Relaxed structures: P-3m1 SrMg2Bi2(0001) on I-42d CuAlS2(110)

8 cells of SrMg2Bi2(0001) on 4 of CuAlS2(110), with [1-540] along [3-3-1]; the film is strained by +1.8% and −3.8% in the plane and +0.9% along its normal. The learned potential PET-MAD placed the film on the substrate, for up to three pairs of terminations. DFT then relaxed up to 6 Å on each side of the interface, with the rest of the substrate held and the rest of the film rigid, and the same atoms of each slab alone.

The interface (40 Al, 48 Bi, 40 Cu, 48 Mg, 80 S and 24 Sr atoms), relaxed in r2SCAN+rVV10:
280
Lattice="2.2575 12.1451 0 -12.8384 0 0 0 0 56" pbc="T T F"
S -7.418 5.329 7.443
S -0.998 5.329 7.443
S -9.498 11.401 7.443
S -3.079 11.401 7.443
S -9.618 2.352 7.816
S -3.199 2.352 7.816
S -5.279 8.424 7.816
S 1.14 8.424 7.816
Cu -9.973 0.174 8.353
Cu -3.554 0.174 8.353
Al -7.75 3.421 8.364
Al -1.331 3.421 8.364
Cu -5.635 6.247 8.353
Cu 0.784 6.247 8.353
Al -9.831 9.493 8.364
Al -3.411 9.493 8.364
Cu -8.305 5.835 9.463
Cu -1.886 5.835 9.463
Cu -10.386 11.908 9.463
Cu -3.966 11.908 9.463
S -6.383 2.184 9.624
S 0.036 2.184 9.624
Al -10.709 3.019 9.645
Al -4.29 3.019 9.645
S -8.464 8.257 9.624
S -2.045 8.257 9.624
Al -6.371 9.092 9.645
Al 0.048 9.092 9.645
S -10.584 5.283 9.716
S -4.165 5.283 9.716
S -6.246 11.355 9.716
S 0.174 11.355 9.716
Al -9.605 0.011 11.511
Al -3.186 0.011 11.511
S -9.627 2.269 11.51
S -3.208 2.269 11.51
Cu -7.459 3.022 11.47
Cu -1.04 3.022 11.47
S -7.402 5.323 11.54
S -0.983 5.323 11.54
Al -11.686 6.083 11.511
Al -5.267 6.083 11.511
S -5.289 8.342 11.51
S 1.13 8.342 11.51
Cu -9.54 9.095 11.47
Cu -3.121 9.095 11.47
S -9.483 11.396 11.54
S -3.064 11.396 11.54
Al -6.419 0 13.383
Al 0 0 13.383
S -6.411 2.257 13.408
S 0.008 2.257 13.408
Cu -10.669 3.036 13.383
Cu -4.25 3.036 13.383
S -10.633 5.333 13.358
S -4.214 5.333 13.358
Al -8.5 6.073 13.383
Al -2.081 6.073 13.383
S -8.492 8.33 13.408
S -2.073 8.33 13.408
Cu -6.331 9.109 13.383
Cu 0.088 9.109 13.383
S -6.295 11.406 13.358
S 0.125 11.406 13.358
Cu -9.629 0 15.249
Cu -3.21 0 15.249
Al -7.46 3.036 15.249
Al -1.04 3.036 15.249
S -7.452 5.293 15.224
S -1.033 5.293 15.224
Cu -5.29 6.073 15.249
Cu 1.129 6.073 15.249
Al -9.54 9.109 15.249
Al -3.121 9.109 15.249
S -9.533 11.366 15.224
S -3.114 11.366 15.224
S -9.592 2.297 15.273
S -3.173 2.297 15.273
S -5.254 8.37 15.273
S 1.165 8.37 15.273
Cu -6.419 0 17.114
Cu 0 0 17.114
S -6.383 2.297 17.09
S 0.036 2.297 17.09
Al -10.669 3.036 17.114
Al -4.25 3.036 17.114
S -10.661 5.293 17.139
S -4.242 5.293 17.139
Cu -8.5 6.073 17.114
Cu -2.081 6.073 17.114
S -8.464 8.37 17.09
S -2.044 8.37 17.09
Al -6.331 9.109 17.114
Al 0.088 9.109 17.114
S -6.323 11.366 17.139
S 0.096 11.366 17.139
Al -9.629 0 18.98
Al -3.21 0 18.98
S -9.621 2.257 18.956
S -3.202 2.257 18.956
Cu -7.46 3.036 18.98
Cu -1.04 3.036 18.98
S -7.423 5.333 19.005
S -1.004 5.333 19.005
Al -5.29 6.073 18.98
Al 1.129 6.073 18.98
S -5.283 8.33 18.956
S 1.137 8.33 18.956
Cu -9.54 9.109 18.98
Cu -3.121 9.109 18.98
S -9.504 11.406 19.005
S -3.085 11.406 19.005
Al -12.821 0.052 20.845
S -6.4 2.219 20.828
S -4.179 5.248 20.758
S -10.634 5.316 20.795
Al -8.516 6.101 20.802
S -8.437 8.358 20.818
Cu 0.034 9.144 20.791
S 0.147 11.434 20.812
S -0.06 2.307 20.925
Cu -10.699 2.999 20.892
Al -2.076 6.057 20.868
S -2.089 8.314 20.862
Cu -6.249 9.094 20.922
S -6.293 11.402 20.853
Al -4.15 12.105 20.853
Cu -4.209 2.942 20.955
Cu 1.083 6.224 22.546
Al -7.6 2.977 22.57
S -7.397 5.227 22.566
Cu -5.239 5.984 22.612
Al -9.545 9.168 22.606
S -3.001 11.316 22.639
Cu -3.108 0.039 22.712
S 1.161 8.527 22.683
S -9.438 11.438 22.683
Al -1.123 3.119 22.785
S -1.071 5.363 22.761
S -5.167 8.241 22.772
Al -3.05 9.056 22.772
S -9.712 2.307 22.879
Cu -7.203 12.128 22.872
S -3.249 2.304 22.964
Cu -8.963 6.121 23.784
Cu -4.557 12.077 24.024
Cu -0.266 0.246 24.151
S -6.651 2.153 24.424
S -8.577 8.288 24.417
S -4.273 5.237 24.505
S -10.951 5.621 24.55
S -1.785 8.328 24.509
S 0.126 2.446 24.579
Al -6.387 8.741 24.63
Al -10.609 3.446 24.706
Al 0.334 9.291 24.66
S -6.318 10.981 24.698
S 0.046 11.513 24.68
Al -4.564 3.067 24.782
Cu -2.14 6.033 24.881
Mg -9.5 6.728 26.419
Mg -3.338 0.357 26.707
Mg -7.925 2.047 26.68
Mg -0.185 3.539 26.831
Mg -4.559 5.47 26.874
Mg -5.354 10.351 26.941
Mg -1.357 8.354 26.961
Mg -9.866 11.505 26.956
Bi 1.577 8.88 27.206
Bi -6.462 7.572 27.298
Bi -9.997 3.973 27.491
Bi -5.177 2.672 27.59
Bi -1.792 5.71 27.697
Bi -2.721 10.537 27.948
Bi -7.228 12.101 28.019
Bi -1.044 1.212 28.132
Sr -7.371 4.845 29.588
Sr 0.896 6.357 29.656
Sr -3.675 7.896 29.762
Sr -8.114 9.434 29.753
Sr 0.077 10.854 29.84
Sr -6.677 0.349 29.874
Sr -11.214 1.844 29.939
Sr -2.818 3.331 29.87
Bi -3.916 0.81 31.814
Bi -8.449 2.329 31.814
Bi -0.142 3.847 31.814
Bi -4.675 5.365 31.814
Bi -9.207 6.883 31.814
Bi -0.901 8.401 31.814
Bi -5.433 9.919 31.814
Bi -9.965 11.437 31.814
Mg -1.187 1.322 32.791
Mg -5.719 2.84 32.791
Mg -10.252 4.358 32.791
Mg -1.945 5.876 32.791
Mg -6.478 7.394 32.791
Mg -11.01 8.912 32.791
Mg -2.704 10.43 32.791
Mg -7.236 11.949 32.791
Mg -3.882 0.805 34.77
Mg -8.414 2.323 34.77
Mg -0.108 3.841 34.77
Mg -4.64 5.359 34.77
Mg -9.172 6.877 34.77
Mg -0.866 8.395 34.77
Mg -5.398 9.914 34.77
Mg -9.931 11.432 34.77
Bi -1.152 1.316 35.748
Bi -5.684 2.835 35.748
Bi -10.216 4.353 35.748
Bi -1.91 5.871 35.748
Bi -6.442 7.389 35.748
Bi -10.974 8.907 35.748
Bi -2.668 10.425 35.748
Bi -7.2 11.943 35.748
Sr -6.687 0.305 37.786
Sr -11.219 1.823 37.786
Sr -2.913 3.341 37.786
Sr -7.445 4.859 37.786
Sr 0.861 6.377 37.786
Sr -3.671 7.895 37.786
Sr -8.204 9.413 37.786
Sr 0.103 10.932 37.786
Bi -3.916 0.81 39.822
Bi -8.449 2.329 39.822
Bi -0.142 3.847 39.822
Bi -4.675 5.365 39.822
Bi -9.207 6.883 39.822
Bi -0.901 8.401 39.822
Bi -5.433 9.919 39.822
Bi -9.965 11.437 39.822
Mg -1.187 1.322 40.799
Mg -5.719 2.84 40.799
Mg -10.252 4.358 40.799
Mg -1.945 5.876 40.799
Mg -6.478 7.394 40.799
Mg -11.01 8.912 40.799
Mg -2.704 10.43 40.799
Mg -7.236 11.949 40.799
Mg -3.882 0.805 42.779
Mg -8.414 2.323 42.779
Mg -0.108 3.841 42.779
Mg -4.64 5.359 42.779
Mg -9.172 6.877 42.779
Mg -0.866 8.395 42.779
Mg -5.398 9.914 42.779
Mg -9.931 11.432 42.779
Bi -1.152 1.316 43.756
Bi -5.684 2.835 43.756
Bi -10.216 4.353 43.756
Bi -1.91 5.871 43.756
Bi -6.442 7.389 43.756
Bi -10.974 8.907 43.756
Bi -2.668 10.425 43.756
Bi -7.2 11.943 43.756
Sr -6.717 0.308 45.806
Sr -11.249 1.826 45.806
Sr -2.943 3.345 45.806
Sr -7.475 4.863 45.806
Sr 0.831 6.381 45.806
Sr -3.701 7.899 45.806
Sr -8.234 9.417 45.806
Sr 0.072 10.935 45.806
Bi -3.943 0.817 47.958
Bi -8.476 2.335 47.958
Bi -0.169 3.853 47.958
Bi -4.702 5.371 47.958
Bi -9.234 6.889 47.958
Bi -0.927 8.407 47.958
Bi -5.46 9.926 47.958
Bi -9.992 11.444 47.958
Mg -1.222 1.325 48.566
Mg -5.755 2.843 48.566
Mg -10.287 4.361 48.566
Mg -1.981 5.879 48.566
Mg -6.513 7.397 48.566
Mg -11.045 8.915 48.566
Mg -2.739 10.433 48.566
Mg -7.271 11.952 48.566

The strained slab of P-3m1 SrMg2Bi2(0001) alone (48 Bi, 48 Mg and 24 Sr atoms), relaxed in r2SCAN+rVV10:
120
Lattice="2.2575 12.1451 0 -12.8384 0 0 0 0 35.84" pbc="T T F"
Mg -3.846 0.795 7.13
Mg -8.379 2.313 7.131
Mg -0.072 3.831 7.13
Mg -4.605 5.349 7.13
Mg -9.136 6.868 7.131
Mg -0.83 8.386 7.129
Mg -5.363 9.904 7.13
Mg -9.895 11.422 7.131
Bi -1.127 1.307 7.764
Bi -5.659 2.825 7.764
Bi -10.191 4.343 7.763
Bi -1.885 5.862 7.761
Bi -6.416 7.379 7.765
Bi -10.95 8.898 7.762
Bi -2.643 10.415 7.763
Bi -7.175 11.934 7.763
Sr -6.658 0.295 9.92
Sr -11.189 1.815 9.92
Sr -2.884 3.332 9.92
Sr -7.416 4.85 9.921
Sr 0.889 6.368 9.92
Sr -3.643 7.886 9.919
Sr -8.175 9.405 9.921
Sr 0.132 10.922 9.921
Bi -3.922 0.807 11.95
Bi -8.454 2.325 11.95
Bi -0.148 3.843 11.95
Bi -4.68 5.361 11.95
Bi -9.213 6.879 11.95
Bi -0.906 8.398 11.95
Bi -5.438 9.916 11.95
Bi -9.971 11.434 11.95
Mg -1.193 1.318 12.927
Mg -5.725 2.836 12.927
Mg -10.257 4.354 12.927
Mg -1.951 5.872 12.927
Mg -6.483 7.391 12.927
Mg -11.016 8.909 12.927
Mg -2.709 10.427 12.927
Mg -7.242 11.945 12.927
Mg -3.888 0.801 14.907
Mg -8.42 2.319 14.907
Mg -0.114 3.837 14.907
Mg -4.646 5.356 14.907
Mg -9.178 6.874 14.907
Mg -0.872 8.392 14.907
Mg -5.404 9.91 14.907
Mg -9.936 11.428 14.907
Bi -1.157 1.313 15.884
Bi -5.69 2.831 15.884
Bi -10.222 4.349 15.884
Bi -1.916 5.867 15.884
Bi -6.448 7.385 15.884
Bi -10.98 8.903 15.884
Bi -2.674 10.422 15.884
Bi -7.206 11.94 15.884
Sr -6.693 0.301 17.922
Sr -11.225 1.819 17.922
Sr -2.919 3.337 17.922
Sr -7.451 4.855 17.922
Sr 0.855 6.374 17.922
Sr -3.677 7.892 17.922
Sr -8.209 9.41 17.922
Sr 0.097 10.928 17.922
Bi -3.922 0.807 19.959
Bi -8.454 2.325 19.959
Bi -0.148 3.843 19.959
Bi -4.68 5.361 19.959
Bi -9.213 6.879 19.959
Bi -0.906 8.398 19.959
Bi -5.438 9.916 19.959
Bi -9.971 11.434 19.959
Mg -1.193 1.318 20.935
Mg -5.725 2.836 20.935
Mg -10.257 4.354 20.935
Mg -1.951 5.872 20.935
Mg -6.483 7.391 20.935
Mg -11.016 8.909 20.935
Mg -2.709 10.427 20.935
Mg -7.242 11.945 20.935
Mg -3.888 0.801 22.915
Mg -8.42 2.319 22.915
Mg -0.114 3.837 22.915
Mg -4.646 5.356 22.915
Mg -9.178 6.874 22.915
Mg -0.872 8.392 22.915
Mg -5.404 9.91 22.915
Mg -9.936 11.428 22.915
Bi -1.157 1.313 23.892
Bi -5.69 2.831 23.892
Bi -10.222 4.349 23.892
Bi -1.916 5.867 23.892
Bi -6.448 7.385 23.892
Bi -10.98 8.903 23.892
Bi -2.674 10.422 23.892
Bi -7.206 11.94 23.892
Sr -6.723 0.305 25.943
Sr -11.255 1.823 25.943
Sr -2.949 3.341 25.943
Sr -7.481 4.859 25.943
Sr 0.825 6.377 25.943
Sr -3.707 7.895 25.943
Sr -8.239 9.413 25.943
Sr 0.067 10.932 25.943
Bi -3.949 0.813 28.094
Bi -8.481 2.331 28.094
Bi -0.175 3.849 28.094
Bi -4.707 5.368 28.094
Bi -9.239 6.886 28.094
Bi -0.933 8.404 28.094
Bi -5.465 9.922 28.094
Bi -9.998 11.44 28.094
Mg -1.228 1.321 28.702
Mg -5.761 2.839 28.702
Mg -10.293 4.357 28.702
Mg -1.987 5.875 28.702
Mg -6.519 7.394 28.702
Mg -11.051 8.912 28.702
Mg -2.745 10.43 28.702
Mg -7.277 11.948 28.702
